Relaxed structures: amorphous SiO2/HfO2 with an oxide layer of 75% Yb and 25% La

Each slab has the added oxide between SiO2 below and HfO2 above. Learned potentials melted, quenched and relaxed it. DFT then relaxed only its middle, for up to 12 steps.

A slab (Hf24La2O108Si24Yb6), relaxed in r2SCAN:
164
Lattice="10.5 0 0 0 10.5 0 0 0 29" pbc="T T F"
O 4.016 4.548 5.196
O 1.372 5.433 5.315
O 9.2 5.596 5.268
O 5.059 8.904 5.276
O 6.581 5.103 5.402
O 3.246 7.139 5.375
O 7.426 7.683 5.441
O 7.062 10.428 5.514
O 5.934 2.507 5.559
O 8.515 2.015 5.663
O 2.529 9.743 5.654
O 0.161 3.307 5.835
Si 2.9 5.617 5.783
Si 7.759 6.128 5.85
Si 5.436 4.038 5.867
Si 3.629 8.592 5.947
Si 6.535 8.962 5.943
O 0.315 0.647 5.965
Si 0.003 4.905 5.989
Si 7.073 1.446 6.093
Si 9.963 1.967 6.365
Si 1.467 10.311 6.739
O 2.956 5.472 7.408
O 5.168 4.098 7.482
O 7.894 6.068 7.461
O 0.84 8.974 7.457
O 10.377 5.223 7.588
O 3.792 8.636 7.583
O 6.391 8.9 7.582
O 7.075 1.338 7.712
O 2.117 0.875 7.812
O 5.305 6.587 7.942
O 9.82 1.981 7.985
Si 4.356 5.309 8.207
O 4.625 1.343 8.291
Si 5.158 8.145 8.324
Si 9.157 5.873 8.441
Si 3.132 1.419 8.933
Si 10.443 8.81 8.878
Si 6.1 1.481 8.992
O 9.747 7.274 9.091
O 8.915 4.321 9.184
O 9.274 9.912 9.154
Si 9.721 2.835 9.316
O 2.843 2.968 9.312
O 4.228 5.178 9.828
O 6.745 0.239 9.888
O 6.183 2.8 9.852
O 5.015 8.436 9.9
O 1.474 5.312 10.099
O 2.839 0.437 10.198
O 0.512 2.902 10.227
O 0.967 8.849 10.171
Si 8.319 0.234 10.263
O 8.74 1.909 10.266
Si 1.896 3.799 10.364
O 6.735 5.81 10.401
Yb 7.557 3.942 10.865
Si 5.281 5.577 11.015
Si 1.97 9.902 11.092
Yb 0.577 6.694 11.388
Si 4.588 8.377 11.483
O 9.478 5.241 11.557
O 3.011 8.782 11.636
O 8.654 10.317 11.76
O 2.41 3.52 11.9
O 4.674 6.78 11.909
O 5.581 4.367 12.146
O 1.066 0.105 12.192
O 5.519 9.078 12.561
O 1.844 5.95 12.792
O 7.891 3.418 12.985
La 9.793 1.146 13.149
Si 2.003 4.425 13.198
Si 6.538 4.234 13.487
Hf 9.28 5.155 13.481
O 9.941 6.989 13.493
O 0.476 3.863 13.758
O 7.222 5.703 13.782
La 6.28 7.892 14.332
O 2.899 4.255 14.54
O 5.782 3.633 14.729
O 6.872 0.457 15.226
O 9.649 0.216 15.281
O 9.508 5.267 15.63
Yb 10.158 7.461 15.574
O 8.154 8.305 15.605
O 8.141 3.099 16.007
Yb 1.202 4.016 15.953
O 1.61 1.865 16.11
Yb 4.403 4.609 16.062
O 5.101 6.687 16.11
O 4.435 1.976 16.167
Hf 6.352 2.124 16.254
O 1.392 6.19 16.325
O 1.149 8.882 16.262
Hf 7.988 10.067 16.506
Hf 0.667 0.24 16.626
Si 8.891 4.265 16.776
O 10.24 3.603 17.506
O 5.868 3.799 17.473
O 2.82 3.97 17.505
O 6.385 9.02 17.648
Yb 3.211 1.909 17.731
O 3.288 8.665 17.796
O 9.561 0.01 17.895
O 7.01 0.972 17.895
Hf 1.652 7.337 17.861
Hf 5.048 7.498 17.975
O 10.087 7.778 17.992
O 8.342 5.072 18.066
O 1.754 0.408 18.408
O 3.409 6.335 18.544
O 4.482 0.674 19.117
O 6.095 6.272 19.053
Hf 6.498 4.424 19.243
O 0.978 5.807 19.188
Hf 9.9 9.194 19.306
Hf 6.291 10.178 19.312
Hf 10.024 4.408 19.383
Hf 2.791 4.699 19.431
Hf 3.055 9.784 19.424
O 4.585 3.681 19.844
O 1.215 3.362 19.874
O 1.321 8.624 19.864
O 4.84 8.714 19.866
O 8.049 8.995 19.884
O 8.233 3.481 19.95
O 2.948 4.687 21.51
O 6.45 4.688 21.509
O 9.948 4.687 21.509
O 2.947 9.939 21.522
O 6.449 9.938 21.52
O 9.946 9.938 21.524
O 2.948 2.158 21.709
O 6.445 2.159 21.71
O 9.946 2.159 21.711
O 2.948 7.413 21.714
O 6.446 7.411 21.713
O 9.948 7.412 21.715
Hf 1.198 3.273 21.991
Hf 4.697 3.272 21.993
Hf 8.196 3.274 21.992
Hf 1.198 8.526 22.006
Hf 4.698 8.524 22.004
Hf 8.197 8.525 22.005
Hf 2.947 0.689 23.104
Hf 6.447 0.687 23.103
Hf 9.946 0.691 23.105
Hf 2.947 5.934 23.096
Hf 6.446 5.934 23.096
Hf 9.947 5.933 23.096
O 1.197 1.835 23.521
O 4.695 1.833 23.524
O 8.195 1.835 23.522
O 1.197 4.638 23.466
O 4.698 4.638 23.466
O 8.2 4.639 23.466
O 1.197 7.079 23.525
O 4.696 7.079 23.526
O 8.195 7.079 23.525
O 1.198 9.893 23.481
O 4.701 9.89 23.478
O 8.195 9.892 23.48

A slab (Hf24La2O108Si24Yb6), relaxed in r2SCAN:
164
Lattice="10.5 0 0 0 10.5 0 0 0 29" pbc="T T F"
O 6.726 3.791 5.229
O 4.233 2.712 5.299
O 1.91 1.123 5.688
O 9.252 4.657 5.725
Si 5.255 3.833 5.914
O 4.84 5.424 5.892
O 0.233 6.815 6.042
O 0.331 9.541 6.064
Si 3.357 1.663 6.215
Si 7.985 3.82 6.257
O 4.16 0.255 6.443
O 8.543 8.26 6.517
O 8.288 2.269 6.575
Si 10.364 5.351 6.68
Si 10.164 8.204 6.677
Si 1.011 0.326 6.79
O 1.026 4.237 6.823
O 6.202 9.382 6.916
O 4.175 7.852 7.049
Si 4.406 6.244 7.258
Si 4.647 9.438 7.296
O 10.489 1.35 7.495
O 2.946 2.609 7.496
O 5.408 3.419 7.51
O 7.623 4.59 7.647
O 3.037 5.492 7.649
Si 7.622 9.087 7.57
Si 8.918 1.454 7.813
Si 2.288 4.052 7.824
O 8.337 10.475 7.907
O 1.908 10.267 8.014
O 9.9 5.67 8.212
O 10.433 8.205 8.291
Si 6.268 4.406 8.5
O 5.475 5.844 8.467
O 4.267 9.809 8.837
O 7.386 8.302 8.955
O 8.599 2.178 9.211
Si 10.288 6.881 9.218
O 1.848 3.774 9.357
Si 2.766 10.165 9.383
O 6.708 3.877 9.946
O 2.519 1.08 10.113
O 1.038 6.799 10.276
O 9.084 6.995 10.29
Si 2.594 2.695 10.356
Si 8.088 8.269 10.39
O 2.38 9.004 10.449
Si 7.922 2.877 10.492
O 4.125 3.08 10.521
O 8.862 9.661 10.669
O 8.962 3.883 11.367
Si 1.477 8.006 11.357
O 7.194 1.939 11.537
O 7.132 7.975 11.618
O 1.722 2.921 11.708
O 0.345 8.917 12.079
O 7.012 5.447 12.219
Si 9.531 9.884 12.156
O 9.973 0.923 12.447
La 5.128 3.548 12.42
Yb 1.326 4.862 12.544
O 2.038 7.127 12.582
Si 8.332 4.586 12.709
Si 6.685 6.979 12.784
O 3.349 4.874 12.927
O 5.158 7.248 12.938
Yb 1.302 1.529 13.286
O 8.444 9.64 13.299
Yb 7.684 1.099 13.501
O 9.419 5.602 13.462
O 5.506 1.344 13.617
O 7.68 3.506 13.715
O 2.978 0.068 13.809
Yb 3.579 6.672 13.961
O 0.807 3.507 14.088
O 3.323 2.547 14.333
O 7.375 6.913 14.259
Si 4.12 1.111 14.388
Si 8.764 6.359 14.905
O 2.213 5.424 15.44
O 8.058 1.496 15.534
O 1.214 1.305 15.564
Hf 1.933 3.254 15.728
O 9.418 7.578 15.675
O 4.281 0.673 15.934
Yb 7.223 3.454 15.86
O 5.299 4.493 15.897
O 3.666 7.761 15.94
Yb 2.336 9.861 15.886
O 8.7 5.118 15.975
O 1.302 7.99 16.084
Si 2.245 6.71 16.444
La 9.637 1.119 17.17
O 3.276 2.938 17.384
O 0.702 3.312 17.456
Hf 10.118 8.074 17.479
O 8.501 3.203 17.616
O 0.869 6.216 17.605
O 0.738 9.874 17.558
O 5.901 2.72 17.713
Hf 4.688 4.535 17.744
O 3.293 6.218 17.669
O 5.82 6.392 17.793
O 3.304 9.794 17.785
O 5.792 9.831 17.789
Hf 4.589 1.066 17.933
Hf 4.615 8.088 17.963
O 8.64 9.343 18.007
Hf 9.714 4.767 18.073
O 8.862 6.652 18.345
O 8.307 1.146 19.217
Hf 1.938 2.889 19.169
Hf 1.862 9.931 19.247
Hf 7.197 9.964 19.218
O 3.132 1.219 19.309
Hf 7.263 2.83 19.262
Hf 7.133 6.236 19.29
O 3.117 4.517 19.436
Hf 2.052 6.276 19.352
O 3.285 7.966 19.462
O 5.853 4.566 19.604
O 8.365 4.574 19.594
O 0.662 8.098 19.586
O 0.679 1.14 19.667
O 5.823 1.091 19.7
O 0.557 4.633 19.699
O 6.146 8.092 19.671
O 1.786 2.853 21.349
O 7.036 2.855 21.348
O 1.782 9.844 21.346
O 7.032 9.848 21.345
O 1.784 6.343 21.35
O 7.035 6.345 21.35
O 4.508 2.845 21.549
O 9.757 2.847 21.543
O 4.506 6.343 21.55
O 9.756 6.346 21.546
O 4.504 9.841 21.543
O 9.755 9.847 21.537
Hf 0.37 1.097 21.829
Hf 5.617 1.093 21.831
Hf 0.372 4.596 21.833
Hf 5.623 4.595 21.837
Hf 0.369 8.095 21.829
Hf 5.618 8.093 21.833
Hf 3.034 2.842 22.936
Hf 8.284 2.845 22.933
Hf 3.032 6.34 22.938
Hf 8.284 6.346 22.936
Hf 3.031 9.839 22.934
Hf 8.283 9.845 22.929
O 1.736 1.097 23.303
O 6.987 1.099 23.302
O 1.739 4.595 23.311
O 6.99 4.598 23.312
O 1.735 8.092 23.305
O 6.988 8.1 23.304
O 4.176 1.087 23.356
O 9.428 1.093 23.354
O 4.182 4.591 23.362
O 9.431 4.594 23.356
O 4.177 8.093 23.36
O 9.428 8.099 23.355

A slab (Hf24La2O108Si24Yb6), relaxed in r2SCAN:
164
Lattice="10.5 0 0 0 10.5 0 0 0 30" pbc="T T F"
O 2.177 1.953 5.34
O 4.917 3.121 5.602
O 10.025 1.533 5.758
O 7.594 2.522 5.854
O 1.139 9.95 5.86
O 7.888 10.375 5.987
Si 1.027 1.058 6.118
Si 3.613 2.255 6.113
O 4.228 0.771 6.287
Si 8.544 1.323 6.403
Si 6.32 3.353 6.439
O 6.665 4.953 6.446
O 7.317 7.693 6.384
O 0.892 7.412 6.598
O 9.104 5.886 6.719
O 3.289 8.769 6.738
O 0.946 4.78 6.941
Si 1.653 8.799 6.907
Si 7.544 6.204 7.026
Si 7.343 9.203 6.987
Si 0.102 6.146 7.248
Si 4.272 9.977 7.256
O 3.107 3.1 7.413
O 5.803 9.532 7.379
O 1.308 1.248 7.724
O 6.145 2.661 7.917
Si 2.081 4.221 7.948
O 8.712 1.345 8.047
O 3.034 5.487 8.304
O 8.376 9.32 8.267
O 1.35 9.315 8.449
O 3.615 0.023 8.641
O 7.179 6.339 8.605
Si 2.012 0.276 8.835
O 10.498 6.438 8.828
Si 8.544 0.18 9.171
O 1.383 3.721 9.31
Si 6.21 3.09 9.474
O 5.598 4.552 9.606
Si 6.158 6.05 9.814
Si 3.345 6.157 9.753
O 4.777 6.915 9.793
O 7.16 0.356 9.931
O 7.738 3.173 10.12
O 2.18 7.219 10.113
O 9.748 10.292 10.109
Si 0.622 6.773 10.289
O 1.679 0.789 10.35
O 5.343 2.073 10.408
Si 1.709 4.185 10.832
O 3.154 4.96 10.864
Si 6.186 0.859 11.076
O 10.39 7.906 11.137
O 0.589 5.368 11.169
O 6.849 6.205 11.262
O 9.864 2.064 11.364
Si 8.414 2.705 11.518
Si 9.861 9.405 11.467
O 5.278 10.155 11.599
Si 0.883 1.388 11.735
O 1.767 2.872 11.723
O 7.226 1.632 12.162
O 8.449 9.25 12.188
O 0.396 10.335 12.335
O 8.425 3.75 12.757
Si 6.59 6.401 12.853
O 5.874 7.891 13.048
Si 5.065 9.321 12.981
O 1.054 1.651 13.504
O 5.615 5.234 13.489
O 8.042 6.5 13.591
O 3.591 9.318 13.568
O 0.795 4.381 13.812
Hf 9.47 5.093 14.068
Yb 7.852 9.346 14.117
O 5.917 10.264 14.06
Si 1.538 3.044 14.294
Yb 7.52 2.418 14.361
O 8.686 0.771 14.596
O 3.115 3.214 14.635
Hf 0.097 0.447 15.063
Hf 4.801 4.423 15.132
Yb 4.081 0.234 15.19
O 10.116 8.973 15.196
O 5.664 2.489 15.378
O 8.762 3.844 15.358
O 2.013 0.115 15.615
O 0.771 2.531 15.711
O 10.218 6.09 15.699
O 7.196 8.177 15.781
O 3.63 5.863 16.002
La 1.902 7.958 15.987
O 6.303 5.473 16.069
O 3.889 8.896 16.306
Yb 8.978 7.671 16.525
Yb 5.404 7.522 16.563
O 6.83 0.266 17.177
O 0.026 0.571 17.177
O 3.822 1.091 17.213
Hf 1.858 1.559 17.257
La 10.156 4.324 17.373
Hf 5.823 1.889 17.494
O 4.839 3.785 17.512
O 1.905 3.5 17.805
O 7.423 3.098 17.852
Hf 6.669 4.876 17.949
Hf 3.239 4.971 17.932
O 8.441 6.046 17.927
O 1.655 6.285 17.873
O 5.05 6.242 18.276
O 8.849 8.799 18.333
O 1.611 8.908 18.268
O 5.436 8.804 18.541
Yb 3.578 9.914 18.945
Hf 7.138 9.954 19.016
Hf 10.465 10.016 19.025
O 1.7 0.916 19.183
O 5.41 0.986 19.276
O 8.756 0.704 19.387
O 10.35 5.356 19.841
Hf 8.815 6.891 19.792
Hf 1.67 7.013 19.77
O 3.197 5.254 19.89
O 6.896 5.372 19.933
Hf 5.325 7.228 19.975
O 3.43 7.968 20.034
O 7.165 8.037 20.143
O 10.459 8.037 20.081
O 3.457 2.641 20.8
O 6.96 2.639 20.845
O 10.442 2.631 20.791
O 0.071 0.076 21.036
O 3.476 0.107 21.028
O 6.912 0.071 21.055
Hf 1.712 1.647 21.232
Hf 8.685 1.634 21.238
Hf 5.197 1.645 21.255
O 1.672 6.062 21.634
O 5.174 6.061 21.628
O 8.686 6.058 21.632
Hf 3.444 4.527 21.831
Hf 6.948 4.525 21.83
Hf 10.444 4.524 21.832
O 1.693 3.539 22.329
O 5.194 3.541 22.327
O 8.692 3.535 22.338
O 1.677 8.632 22.31
O 5.182 8.634 22.298
O 8.677 8.628 22.313
Hf 3.424 9.733 22.847
Hf 6.925 9.732 22.859
Hf 10.422 9.731 22.858
O 1.682 0.569 23.012
O 5.181 0.569 23.015
O 8.683 0.565 23.03
Hf 1.679 6.964 23.439
Hf 5.18 6.969 23.434
Hf 8.683 6.961 23.44
O 3.433 5.714 23.571
O 6.933 5.716 23.568
O 10.434 5.71 23.577
O 3.435 8.155 24.15
O 6.923 8.154 24.159
O 10.429 8.151 24.159

A slab (Hf24La2O108Si24Yb6), relaxed in r2SCAN:
164
Lattice="10.5 0 0 0 10.5 0 0 0 29" pbc="T T F"
O 7.251 0.693 5.244
O 4.544 0.043 5.327
O 0.292 7.362 5.274
O 1.915 9.595 5.399
O 9.718 9.804 5.359
O 3.735 7.748 5.469
O 5.562 2.706 5.717
O 0.119 4.393 5.692
Si 0.486 8.895 5.844
Si 3.477 9.357 5.849
Si 5.759 1.071 5.881
Si 8.717 0.44 5.976
O 9.642 1.796 5.974
O 4.323 5.068 5.974
Si 0.344 5.976 6.171
Si 3.5 6.407 6.431
Si 5.507 4.121 6.589
O 1.92 6.02 6.649
Si 10.071 3.192 6.686
O 6.832 5.11 6.721
O 9.479 6.137 7.101
O 8.28 10.356 7.447
O 5.866 0.78 7.477
O 8.721 3.647 7.451
O 0.529 8.757 7.478
O 3.595 9.379 7.478
Si 8.234 5.179 7.588
O 0.654 3.058 7.902
O 4.152 6.838 7.858
O 6.113 8.684 7.863
O 5.189 3.599 8.097
Si 6.819 10.139 8.13
Si 4.563 8.34 8.282
O 0.574 0.648 8.474
Si 0.458 9.596 8.85
O 8.959 1.882 9.104
Si 0.07 2.065 9.081
O 8.001 5.558 9.143
Si 5.04 2.783 9.514
O 9.543 9.26 9.594
O 7.099 0.113 9.661
O 4.321 1.274 9.768
O 1.631 8.937 9.761
O 4.442 8.959 9.803
O 6.569 2.63 10.036
Si 7.752 1.552 10.112
O 4.207 3.818 10.435
O 0.409 2.496 10.602
Si 4.301 10.375 10.649
Si 8.217 5.636 10.764
Si 9.308 8.605 11.04
O 9.206 6.977 11.078
O 9.142 4.36 11.27
Si 1.807 8.94 11.378
O 6.857 5.816 11.534
O 8.506 1.725 11.577
O 2.889 10.19 11.553
Si 9.749 2.915 11.721
O 5.515 10.446 11.717
O 8.027 9.198 11.816
O 0.215 8.961 11.855
Si 3.983 3.93 12.03
O 2.349 7.651 12.161
O 3.748 5.504 12.474
O 2.803 3.031 12.569
Si 6.616 9.59 12.602
O 5.426 3.565 12.739
O 5.861 8.28 13.11
O 10.192 2.69 13.232
Si 2.806 6.578 13.322
Yb 5.918 6.19 13.389
O 6.942 10.485 13.885
Yb 8.752 1.146 14.03
La 9.738 7.388 13.97
Yb 2.858 1.697 14.145
O 1.495 5.949 14.057
O 9.851 9.82 14.128
O 7.889 6.158 14.198
Si 5.795 3.117 14.29
O 3.831 7.199 14.381
O 7.38 2.802 14.54
O 4.847 1.88 14.712
O 2.47 10.268 14.899
O 5.695 4.577 15.05
La 4.735 9.265 15.187
Yb 7.821 4.65 15.677
Yb 1.183 4.605 15.777
Yb 0.557 10.07 15.764
O 2.398 2.787 15.856
O 9.741 1.401 15.968
O 9.796 5.437 16.01
O 10.335 8.067 16.058
O 6.2 7.878 16.176
O 3.755 8.796 17.492
O 7.888 3.201 17.567
O 0.697 3.267 17.627
O 1.302 5.847 17.592
O 7.793 5.82 17.612
Hf 9.783 6.928 17.552
O 1.088 0.662 17.712
O 4.45 0.844 17.661
Hf 2.757 2.163 17.745
O 4.554 3.328 17.69
O 7.747 0.695 17.791
Hf 9.611 1.89 17.866
Hf 6.304 7.216 17.942
O 4.436 6.219 17.96
Hf 6.136 2.05 18.112
Hf 2.657 7.323 18.311
O 8.361 8.245 18.313
O 0.725 8.253 18.412
Hf 4.465 4.654 19.243
O 6.009 8.786 19.184
Hf 4.322 9.931 19.162
Hf 7.771 9.876 19.248
O 2.656 3.484 19.281
Hf 0.867 4.51 19.251
Hf 7.949 4.54 19.261
Hf 1.109 9.955 19.335
O 9.608 3.327 19.517
O 9.742 5.909 19.529
O 9.69 0.4 19.568
O 6.226 3.424 19.553
O 6.093 0.743 19.726
O 2.712 0.774 19.678
O 6.261 5.919 19.744
O 2.652 5.926 19.795
O 2.77 8.71 19.78
O 0.931 4.788 21.368
O 4.431 4.786 21.366
O 7.928 4.789 21.369
O 0.932 10.039 21.365
O 4.429 10.035 21.367
O 7.928 10.038 21.364
O 0.931 2.065 21.561
O 4.43 2.062 21.561
O 7.929 2.065 21.56
O 0.929 7.314 21.559
O 4.43 7.311 21.561
O 7.929 7.313 21.56
Hf 9.68 0.951 21.848
Hf 2.679 6.197 21.849
Hf 2.679 0.948 21.852
Hf 6.179 0.948 21.851
Hf 6.179 6.197 21.852
Hf 9.679 6.199 21.852
Hf 4.431 3.533 22.95
Hf 0.931 8.784 22.948
Hf 4.43 8.781 22.95
Hf 7.93 8.784 22.948
Hf 0.931 3.534 22.952
Hf 7.93 3.533 22.951
O 2.681 4.825 23.323
O 6.177 4.824 23.324
O 9.68 4.827 23.324
O 2.679 10.074 23.324
O 6.18 10.075 23.323
O 9.679 10.077 23.317
O 2.68 2.384 23.378
O 6.18 2.384 23.377
O 9.68 2.386 23.376
O 2.679 7.633 23.374
O 6.18 7.634 23.377
O 9.68 7.637 23.375

A slab (Hf24La2O108Si24Yb6), relaxed in r2SCAN:
164
Lattice="10.5 0 0 0 10.5 0 0 0 29" pbc="T T F"
O 6.674 5.241 5.189
O 9.338 4.465 5.33
O 5.724 2.921 5.434
O 8.583 6.984 5.419
O 5.652 0.36 5.563
O 3.814 4.537 5.644
O 0.932 2.723 5.706
O 0.122 8.522 5.661
O 7.84 9.416 5.657
Si 8.158 5.497 5.819
O 5.369 8.294 5.809
O 1.144 0.239 5.904
Si 5.435 4.437 5.888
O 3.397 1.702 5.997
O 3.029 6.829 6.026
Si 9.041 8.372 6.075
Si 5.002 1.686 6.179
Si 6.322 9.556 6.223
Si 0.051 3.935 6.284
Si 1.845 1.586 6.406
O 1.177 5.092 6.506
Si 1.333 9.261 6.508
Si 2.759 5.348 6.607
Si 4.019 7.942 6.641
O 2.973 9.179 6.551
O 8.157 5.403 7.446
O 5.596 4.886 7.45
O 5.412 1.902 7.725
O 9.838 3.473 7.678
O 8.956 8.503 7.697
O 6.14 9.698 7.841
O 1.737 1.59 8.026
O 4.577 7.365 8.078
O 0.969 8.95 8.064
O 3.217 5.222 8.19
Si 8.679 4.283 8.497
Si 4.744 5.787 8.503
Si 9.995 9.21 8.709
O 9.903 0.354 8.759
Si 0.415 1.584 8.975
O 7.448 3.324 8.955
Si 6.14 2.348 9.126
Si 6.339 9.872 9.461
O 6.633 0.95 9.745
O 9.545 4.939 9.662
O 5.353 5.709 9.932
O 5.07 3.023 10.107
O 4.918 9.387 10.137
O 0.387 2.507 10.193
O 10.046 8.615 10.17
Yb 1.068 4.646 10.332
O 7.511 9.139 10.254
O 1.232 6.612 10.936
O 2.795 3.882 11.055
Si 0.272 7.789 11.367
Si 4.228 3.328 11.495
Si 5.599 5.939 11.501
O 7.174 6.076 11.687
Si 4.827 8.919 11.687
O 4.881 7.318 11.912
O 9.493 7.226 12.218
O 0.843 9.041 12.236
O 5.024 4.627 12.263
O 3.419 9.408 12.301
Yb 8.044 9.428 12.299
O 4.3 2.139 12.537
O 5.926 9.732 12.581
Si 8.208 6.45 12.867
Si 2.089 9.263 13.262
O 8.405 0.648 13.405
O 8.517 5.062 13.611
O 7.61 7.732 13.672
Yb 4.51 0.511 13.863
O 2.226 0.181 14.03
O 2.088 7.969 14.228
O 6.196 1.611 14.744
Si 7.708 1.007 14.835
O 0.576 3.594 15.08
O 4.598 9.187 15.062
O 10.4 9.31 15.068
La 5.482 4.068 15.168
O 5.431 6.329 15.204
Hf 9.208 4.362 15.325
La 0.483 0.968 15.405
O 3.185 3.17 15.447
Yb 6.478 8.281 15.422
O 8.683 2.229 15.483
O 2.062 5.784 15.494
O 9.574 6.285 15.735
Yb 3.636 7.333 15.676
Hf 0.567 7.679 15.745
O 7.745 10.091 15.695
Si 1.948 4.199 15.755
O 7.59 4.507 16.521
O 2.04 8.267 17.018
O 7.421 7.901 17.349
O 2.027 0.871 17.366
O 1.849 3.979 17.373
O 4.743 3.982 17.411
O 9.88 0.783 17.531
O 4.68 8.163 17.472
O 4.533 0.869 17.622
O 9.811 4.431 17.573
O 9.971 7.94 17.578
O 7.324 0.88 17.776
Hf 8.651 6.213 17.756
Hf 3.285 2.545 17.855
Yb 8.468 2.626 17.872
Hf 3.318 9.704 17.916
Hf 8.416 9.709 17.884
O 6.984 5.966 18.867
Hf 0.639 0.877 19.122
Hf 5.898 0.925 19.137
Hf 0.703 4.363 19.095
Hf 5.648 4.449 19.132
O 1.651 6.125 19.101
Hf 5.834 7.776 19.058
O 6.889 2.857 19.218
Hf 0.74 7.838 19.178
O 1.816 2.58 19.33
O 6.958 9.517 19.287
O 1.799 9.611 19.277
O 9.645 6.22 19.526
O 9.705 9.677 19.549
O 4.412 2.616 19.574
O 9.797 2.596 19.554
O 4.58 6.175 19.607
O 4.458 9.639 19.576
O 0.374 0.889 21.209
O 5.623 0.881 21.205
O 0.368 4.398 21.206
O 5.617 4.384 21.2
O 0.376 7.903 21.217
O 5.624 7.879 21.208
O 3.093 0.887 21.402
O 8.343 0.888 21.405
O 3.087 4.387 21.393
O 8.34 4.393 21.4
O 3.094 7.89 21.405
O 8.346 7.892 21.412
Hf 4.204 2.638 21.682
Hf 9.453 2.642 21.686
Hf 4.208 6.136 21.683
Hf 9.458 6.142 21.696
Hf 4.209 9.638 21.688
Hf 9.462 9.642 21.7
Hf 1.62 0.891 22.794
Hf 6.869 0.885 22.793
Hf 1.62 4.391 22.79
Hf 6.865 4.386 22.788
Hf 1.625 7.892 22.8
Hf 6.871 7.885 22.796
O 0.319 2.65 23.16
O 2.763 2.641 23.212
O 5.568 2.637 23.159
O 8.011 2.639 23.211
O 0.327 6.146 23.17
O 2.77 6.137 23.211
O 5.572 6.13 23.162
O 8.015 6.135 23.221
O 2.769 9.642 23.217
O 5.574 9.634 23.166
O 8.015 9.639 23.223
O 0.325 9.65 23.181

A slab (Hf24La2O108Si24Yb6), relaxed in r2SCAN:
164
Lattice="10.5 0 0 0 10.5 0 0 0 29" pbc="T T F"
O 9.456 5.36 5.241
O 4.896 7.964 5.237
O 6.75 5.894 5.263
O 4.37 0.25 5.537
O 0.571 7.324 5.537
O 1.628 4.806 5.623
O 2.514 9.02 5.639
O 4.18 5.397 5.695
Si 5.356 6.507 5.856
O 6.089 2.103 6.004
O 3.513 2.834 5.982
Si 0.357 5.767 5.976
Si 4.083 9.208 5.961
O 0.042 10.028 5.991
Si 8.049 5.33 6.068
Si 1.043 8.726 6.198
Si 3.06 4.377 6.296
Si 4.574 1.642 6.355
O 7.927 3.803 6.576
O 8.487 1.21 6.773
Si 7.349 2.369 6.985
Si 9.803 0.37 7.195
O 8.207 6.273 7.388
O 5.62 6.753 7.439
O 4.476 9.098 7.542
O 0.142 5.611 7.597
O 1.114 8.47 7.79
O 0.369 1.413 7.9
O 2.906 4.525 7.919
O 4.504 1.344 7.96
O 9.441 9.755 8.324
Si 4.758 7.742 8.376
O 6.78 2.412 8.521
Si 9.351 6.058 8.502
O 3.315 7.041 8.542
Si 0.017 8.71 8.948
Si 2.928 5.57 9.143
Si 5.531 1.675 9.283
O 9.599 7.436 9.282
Si 0.321 1.74 9.486
O 0.765 3.239 9.69
O 9.335 4.964 9.669
O 5.514 7.695 9.803
O 9.295 1.423 9.96
O 4.275 5.234 10.017
O 1.553 5.598 10.02
O 6.561 0.688 10.152
O 1.411 0.893 10.321
Si 0.288 4.602 10.39
O 0.632 8.991 10.428
O 4.65 2.332 10.499
Si 5.006 6.467 10.783
Si 8.061 0.885 10.859
Si 1.567 10.098 11.248
O 3.135 9.681 11.305
O 8.218 9.879 11.483
O 3.791 7.126 11.621
O 6.243 5.92 11.656
O 10.425 4.454 11.924
O 8.068 1.798 12.219
Si 4.463 2.416 12.154
Si 3.881 8.606 12.264
O 2.878 2.206 12.598
Yb 9.643 8.825 12.6
O 4.876 3.907 12.731
O 5.425 8.828 12.727
O 0.863 10.077 12.692
O 5.296 1.333 12.965
Si 6.056 5.03 13.01
Yb 9.266 3.435 13.229
Yb 6.786 10.478 13.17
O 7.369 4.343 13.573
O 0.41 7.376 13.639
O 3.206 8.473 13.719
Si 2.222 2.081 14.09
O 5.305 5.987 14.15
O 8.374 7.294 14.084
O 0.695 2.668 14.195
O 8.873 9.853 14.325
Si 9.803 6.643 14.566
O 9.942 5.056 14.749
Hf 4.98 7.985 14.809
O 2.404 0.693 14.909
O 6.295 9.542 15.041
O 3.048 3.109 15.125
La 1.515 9.087 15.171
Yb 4.664 4.458 15.647
Yb 1.24 4.33 15.721
Hf 7.987 8.629 15.666
O 2.948 5.58 15.94
O 10.014 7.431 16.019
O 6.385 7.33 16.162
O 3.532 8.161 16.167
La 3.058 1.481 17.232
O 5.09 2.933 17.22
O 1.098 2.958 17.335
O 0.984 0.102 17.433
O 8.127 0.31 17.538
O 5.073 0.263 17.63
O 8.158 2.924 17.576
O 1.02 5.525 17.612
O 4.937 5.494 17.588
Hf 3.036 6.715 17.632
O 8.28 8.216 17.653
Yb 9.922 1.674 17.843
O 8.257 5.736 17.871
Hf 6.569 1.692 17.99
Hf 9.998 6.913 18.106
O 1.498 7.985 18.059
Hf 6.491 6.924 18.151
O 4.489 7.828 18.536
O 3.045 3.093 19.131
Hf 1.257 4.179 19.156
Hf 4.747 4.2 19.18
Hf 8.261 4.222 19.196
Hf 1.116 9.617 19.172
Hf 4.905 9.608 19.237
Hf 8.278 9.595 19.199
O 10.015 3.144 19.404
O 6.453 3.085 19.465
O 2.993 5.629 19.525
O 6.637 8.441 19.488
O 9.953 8.395 19.472
O 2.996 10.466 19.513
O 9.988 0.409 19.636
O 6.584 0.452 19.687
O 6.455 5.594 19.704
O 10.05 5.635 19.701
O 1.259 4.478 21.308
O 4.766 4.479 21.31
O 8.26 4.475 21.312
O 1.259 9.728 21.308
O 4.769 9.728 21.309
O 8.26 9.726 21.312
O 1.258 1.751 21.501
O 4.761 1.753 21.502
O 8.258 1.751 21.508
O 1.261 7.003 21.5
O 4.763 7.003 21.504
O 8.261 7.002 21.506
Hf 3.011 0.639 21.792
Hf 6.51 0.635 21.797
Hf 10.008 0.636 21.794
Hf 3.011 5.889 21.792
Hf 6.512 5.886 21.796
Hf 10.01 5.887 21.794
Hf 1.26 3.223 22.89
Hf 4.761 3.222 22.892
Hf 8.259 3.222 22.895
Hf 1.262 8.473 22.89
Hf 4.764 8.473 22.892
Hf 8.263 8.472 22.895
O 3.009 2.075 23.316
O 6.507 2.072 23.322
O 10.011 2.074 23.319
O 3.009 4.515 23.262
O 6.51 4.513 23.269
O 10.009 4.514 23.266
O 3.011 7.325 23.317
O 6.512 7.321 23.321
O 10.014 7.324 23.318
O 3.012 9.765 23.26
O 6.511 9.762 23.271
O 10.011 9.764 23.267
